Relaxed structures from a DFT study of the reaction O-Hf(MeCp)2(OMe)* + H2O → O-Hf(MeCp)2(OH)* + MeOH (co-reactant's ligand exchange; following O-H* + Hf(MeCp)2Me(OMe) → O-Hf(MeCp)2(OMe)* + CH4; the grafted Hf is bonded to one O of the surface) on α-cristobalite SiO2(101) with 4.9 single silanols per nm²

They can include metastable forms and reference structures, such as a clean host or a free molecule. Learned potentials proposed many of the starting structures, and made any amorphous part.

A slab (C12H30HfO65Si32), relaxed in r2SCAN+rVV10 with the first 40 atoms held:
140
Lattice="12.8567 0 0 -2.0524 12.6918 0 0 0 27.5" pbc="T T F"
H 7.08 2.814 6
H 3.353 5.987 6
H -0.375 9.16 6
H 8.755 12.333 6
H 1.73 0.184 6.474
H 10.859 3.357 6.474
H 7.132 6.53 6.474
H 3.405 9.703 6.474
O 5.86 1.102 7.332
O 2.133 4.275 7.332
O 11.262 7.448 7.332
O 7.535 10.621 7.332
Si 6.589 2.542 7.355
Si 2.862 5.715 7.355
Si -0.866 8.888 7.355
Si 8.264 12.061 7.355
Si 2.254 0.295 7.843
O 9.267 0.518 7.773
Si 11.383 3.467 7.843
O 5.539 3.691 7.773
Si 7.656 6.64 7.843
O 1.812 6.864 7.773
Si 3.929 9.813 7.843
O 10.941 10.037 7.773
O 0 2.816 7.898
O 9.129 5.989 7.898
O 5.402 9.162 7.898
O 1.675 12.335 7.898
Si 5.232 0.017 8.345
O 2.383 1.84 8.29
Si 1.505 3.19 8.345
O 11.512 5.013 8.29
Si 10.634 6.363 8.345
O 7.785 8.186 8.29
Si 6.907 9.536 8.345
O 4.058 11.358 8.29
O 7.806 2.577 8.414
O 4.078 5.75 8.414
O 0.351 8.923 8.414
O 9.481 12.096 8.414
Si 9.111 1.723 8.845
Si 10.773 11.237 8.844
O 10.409 2.682 8.861
Si 5.377 4.889 8.852
O 6.678 5.848 8.863
Si 1.651 8.064 8.855
O 2.951 9.023 8.865
O -0.772 12.182 8.869
O 5.242 0.625 9.838
O 1.553 3.841 9.818
O 10.687 7.015 9.817
O 6.884 10.176 9.834
O 8.97 1.15 10.345
O 5.199 4.285 10.341
O 10.494 10.655 10.323
O 1.471 7.489 10.357
O 0.225 2.092 11.233
O 9.234 5.321 11.181
Si 4.662 0.416 11.328
Si 0.934 3.548 11.273
Si 10.023 6.732 11.252
O 5.504 8.527 11.321
Si 6.286 9.947 11.319
O 1.838 11.681 11.398
O -0.138 4.705 11.626
O 8.999 7.922 11.608
O 3.629 1.61 11.662
Si 11.074 10.798 11.82
O 5.295 11.138 11.759
Si 9.498 1.374 11.858
Si 5.711 4.499 11.863
Si 1.956 7.654 11.894
O -0.311 10.132 11.859
O 10.97 0.761 12.101
O 7.19 3.886 12.087
O 3.434 7.055 12.12
O 9.607 2.942 12.241
O 5.832 6.069 12.203
Si 8.73 4.291 12.331
O 2.039 9.21 12.332
Si 1.167 10.567 12.341
O -1.605 12.343 12.253
O 5.866 0.487 12.392
Si 12.529 1.065 12.365
O 2.098 3.612 12.389
O 11.183 6.721 12.38
Si 4.98 7.429 12.394
O 7.51 9.95 12.38
Si -0.362 5.85 12.75
O 8.467 0.614 12.821
Si 3.403 2.742 12.805
O 0.915 6.841 12.832
Si 8.791 9.048 12.753
O 10.097 10.006 12.841
O 4.694 3.726 12.856
Si 5.122 12.328 12.859
O -0.084 1.727 13.834
O 8.928 5.012 13.783
O 1.092 11.202 13.849
O 5.167 7.985 13.908
H 0.835 1.723 14.145
O 3.029 2.097 14.233
H 9.812 4.928 14.168
O -0.715 5.157 14.182
H 6.082 8.114 14.187
O 8.446 8.325 14.172
H 6.918 2.44 14.322
H 8.715 7.402 14.261
H -0.326 4.294 14.357
O 4.93 11.815 14.354
H 0.634 10.648 14.487
H 3.66 1.508 14.73
H 2.712 9.41 14.987
H 2.043 12.3 15.105
H 9.11 1.119 15.163
C 7.143 2.158 15.341
H 4.829 3.607 15.487
O 4.563 0.333 15.55
C 8.304 1.471 15.788
H 5.411 9.55 15.891
C 2.498 9.435 16.055
Hf 4.381 12.555 16.127
H 1.496 9.838 16.224
H 2.487 8.4 16.406
C 6.324 2.43 16.462
C 5.06 3.22 16.477
C 4.916 10.117 16.662
H 4.208 2.623 16.809
C 3.516 10.223 16.81
C 8.189 1.291 17.18
H 5.157 4.067 17.159
C 6.956 1.86 17.592
C 5.539 10.922 17.639
H 8.91 0.807 17.819
H 6.603 11.037 17.775
C 3.275 11.11 17.892
H 2.301 11.413 18.249
C 4.518 11.533 18.411
H 6.58 1.905 18.604
H 4.664 12.201 19.245

A slab (C12H30HfO65Si32), relaxed in r2SCAN+rVV10 with the first 40 atoms held:
140
Lattice="12.8567 0 0 -2.0524 12.6918 0 0 0 27.5" pbc="T T F"
H 7.08 2.814 6
H 3.353 5.987 6
H -0.375 9.16 6
H 8.755 12.333 6
H 1.73 0.184 6.474
H 10.859 3.357 6.474
H 7.132 6.53 6.474
H 3.405 9.703 6.474
O 5.86 1.102 7.332
O 2.133 4.275 7.332
O 11.262 7.448 7.332
O 7.535 10.621 7.332
Si 6.589 2.542 7.355
Si 2.862 5.715 7.355
Si -0.866 8.888 7.355
Si 8.264 12.061 7.355
Si 2.254 0.294 7.843
O 9.266 0.518 7.774
Si 11.383 3.467 7.843
O 5.539 3.691 7.774
Si 7.656 6.64 7.843
O 1.812 6.864 7.774
Si 3.929 9.813 7.843
O 10.942 10.037 7.774
O 0 2.816 7.898
O 9.129 5.989 7.898
O 5.402 9.162 7.898
O 1.675 12.335 7.898
Si 5.232 0.017 8.345
O 2.383 1.84 8.29
Si 1.505 3.19 8.345
O 11.512 5.013 8.29
Si 10.634 6.363 8.345
O 7.785 8.186 8.29
Si 6.907 9.536 8.345
O 4.058 11.358 8.29
O 7.806 2.577 8.414
O 4.078 5.75 8.414
O 0.351 8.923 8.414
O 9.48 12.096 8.414
Si 9.11 1.722 8.844
Si 10.775 11.236 8.849
O 10.408 2.681 8.863
Si 5.378 4.89 8.853
O 6.679 5.848 8.863
Si 1.65 8.064 8.855
O 2.952 9.021 8.864
O -0.774 12.188 8.867
O 5.243 0.646 9.831
O 1.543 3.837 9.821
O 10.67 7.012 9.82
O 6.889 10.175 9.832
O 8.959 1.142 10.341
O 5.204 4.291 10.345
O 10.531 10.655 10.334
O 1.463 7.483 10.351
O 0.159 2.13 11.243
O 9.207 5.349 11.214
Si 4.625 0.417 11.301
Si 0.902 3.569 11.271
Si 10.005 6.757 11.26
O 5.491 8.537 11.32
Si 6.271 9.956 11.309
O 1.813 11.68 11.336
O 3.597 1.616 11.648
O -0.147 4.749 11.616
O 8.989 7.958 11.611
O 5.274 11.159 11.711
Si 11.087 10.823 11.844
Si 9.468 1.376 11.857
Si 5.702 4.512 11.87
Si 1.952 7.673 11.885
O -0.304 10.164 11.949
O 10.932 0.754 12.124
O 7.175 3.894 12.121
O 3.423 7.049 12.109
O 9.59 2.946 12.221
O 5.821 6.081 12.212
O -1.616 12.382 12.241
Si 8.718 4.297 12.35
O 2.066 9.23 12.287
O 5.808 0.48 12.398
Si 12.491 1.083 12.369
O 2.063 3.613 12.395
O 11.165 6.75 12.389
Si 4.962 7.439 12.392
O 7.479 9.975 12.387
Si 1.197 10.591 12.369
Si -0.371 5.888 12.746
O 8.413 0.634 12.817
Si 3.381 2.754 12.785
O 4.671 3.736 12.849
O 0.905 6.876 12.833
Si 8.774 9.087 12.753
O 10.07 10.053 12.843
Si 5.081 12.329 12.822
O -0.126 1.738 13.844
O 8.933 4.972 13.82
O 5.127 8.006 13.905
O 1.157 11.17 13.876
H 0.793 1.727 14.152
O 3.027 2.108 14.225
H 9.838 4.929 14.162
O -0.725 5.182 14.174
H 6.033 8.173 14.191
O 8.421 8.374 14.176
H 1.824 11.79 14.217
H 8.748 7.477 14.306
O 4.862 11.772 14.302
H -0.312 4.33 14.353
H 6.854 2.398 14.549
H 3.64 1.486 14.681
H 9.044 0.952 15.137
H 3.412 9.4 15.391
C 7.114 1.996 15.52
O 4.461 0.245 15.592
C 8.277 1.248 15.834
H 4.671 3.203 15.88
H 1.657 12.541 16.044
Hf 4.297 12.354 16.112
H 5.924 9.717 16.244
H 0.963 10.476 16.172
C 3.705 9.906 16.299
C 6.353 2.16 16.704
C 5.038 10.072 16.749
C 5.11 2.971 16.848
C 8.22 0.908 17.197
C 1.35 10.526 17.191
C 2.842 10.541 17.222
H 5.344 3.918 17.342
H 4.357 2.461 17.451
H 8.967 0.351 17.74
C 7.019 1.455 17.733
H 0.977 9.645 17.719
H 0.925 11.395 17.701
C 5.006 10.825 17.942
C 3.651 11.137 18.222
H 5.856 11.107 18.541
H 6.694 1.385 18.761
H 3.287 11.696 19.072

A slab (C12H30HfO65Si32), relaxed in r2SCAN+rVV10 with the first 40 atoms held:
140
Lattice="12.8567 0 0 -2.0524 12.6918 0 0 0 27.5" pbc="T T F"
H 7.08 2.814 6
H 3.353 5.987 6
H -0.375 9.16 6
H 8.755 12.333 6
H 1.73 0.184 6.474
H 10.859 3.357 6.474
H 7.132 6.53 6.474
H 3.405 9.703 6.474
O 5.86 1.102 7.332
O 2.133 4.275 7.332
O 11.262 7.448 7.332
O 7.535 10.621 7.332
Si 6.589 2.542 7.355
Si 2.862 5.715 7.355
Si -0.866 8.888 7.355
Si 8.264 12.061 7.355
Si 2.254 0.295 7.843
O 9.267 0.518 7.773
Si 11.383 3.467 7.843
O 5.539 3.691 7.773
Si 7.656 6.64 7.843
O 1.812 6.864 7.773
Si 3.929 9.813 7.843
O 10.941 10.037 7.773
O 0 2.816 7.898
O 9.129 5.989 7.898
O 5.402 9.162 7.898
O 1.675 12.335 7.898
Si 5.232 0.017 8.345
O 2.383 1.84 8.29
Si 1.505 3.19 8.345
O 11.512 5.013 8.29
Si 10.634 6.363 8.345
O 7.785 8.186 8.29
Si 6.907 9.536 8.345
O 4.058 11.358 8.29
O 7.806 2.577 8.414
O 4.078 5.75 8.414
O 0.351 8.923 8.414
O 9.481 12.096 8.414
Si 9.111 1.723 8.843
Si 10.774 11.236 8.849
O 10.408 2.682 8.863
Si 5.377 4.889 8.855
O 6.679 5.846 8.864
Si 1.65 8.064 8.858
O 2.952 9.022 8.863
O -0.773 12.186 8.866
O 5.233 0.63 9.847
O 1.535 3.864 9.803
O 10.671 7.008 9.821
O 6.912 10.165 9.831
O 8.958 1.144 10.339
O 5.2 4.286 10.348
O 10.514 10.663 10.333
O 1.471 7.496 10.361
O 0.202 2.117 11.217
Si 0.895 3.58 11.247
O 9.201 5.343 11.211
Si 4.645 0.393 11.331
Si 10.002 6.751 11.259
O 5.499 8.515 11.304
Si 6.285 9.93 11.297
O 1.838 11.659 11.382
O -0.18 4.73 11.603
O 8.988 7.953 11.607
O 3.623 1.583 11.734
O 5.286 11.141 11.664
Si 11.084 10.821 11.839
Si 9.487 1.372 11.85
Si 5.696 4.503 11.876
Si 1.944 7.67 11.905
O -0.31 10.154 11.907
O 10.959 0.769 12.095
O 7.169 3.885 12.125
O 3.422 7.06 12.13
O 9.582 2.94 12.229
O 5.813 6.07 12.219
O -1.607 12.377 12.246
O 2.08 3.663 12.337
Si 8.713 4.294 12.349
O 2.036 9.218 12.347
O 5.851 0.446 12.425
Si 12.516 1.088 12.354
O 11.158 6.741 12.391
Si 4.966 7.437 12.397
O 7.477 9.959 12.391
Si 1.168 10.584 12.405
Si -0.385 5.865 12.743
O 8.457 0.596 12.81
Si 3.351 2.782 12.797
O 0.9 6.839 12.827
Si 8.779 9.078 12.755
O 10.069 10.051 12.841
Si 5.142 12.275 12.811
O 4.67 3.726 12.864
O -0.11 1.774 13.816
O 8.926 4.973 13.818
O 5.166 8.017 13.899
O 1.054 11.169 13.895
H 0.808 1.788 14.13
H 5.062 0.703 14.22
O 2.892 2.213 14.244
H 9.831 4.932 14.16
O -0.742 5.146 14.163
H 6.08 8.198 14.154
O 8.431 8.359 14.175
H -0.367 4.271 14.316
H 8.748 7.457 14.298
O 4.972 11.673 14.28
H 1.668 11.83 14.289
H 7.277 2.294 14.483
H 3.451 1.552 14.711
O 4.667 0.368 15.043
H 9.228 0.643 15.305
H 2.559 9.783 15.38
C 7.393 1.889 15.479
H 5.046 3.306 15.542
C 8.431 1.033 15.918
Hf 4.282 12.348 16.021
H 5.079 9.332 16.115
H 0.566 11.455 16.235
C 3.038 10.179 16.263
C 6.53 2.153 16.571
C 5.359 3.076 16.56
C 4.373 9.941 16.657
H 5.623 4.02 17.043
H 4.502 2.661 17.093
C 2.438 11.055 17.205
C 1.016 11.512 17.224
C 8.198 0.731 17.275
H 0.927 12.536 17.591
C 7.017 1.417 17.675
C 4.621 10.682 17.833
H 8.82 0.113 17.903
H 0.431 10.873 17.89
C 3.426 11.372 18.168
H 5.545 10.703 18.39
H 6.588 1.416 18.666
H 3.278 12.009 19.027
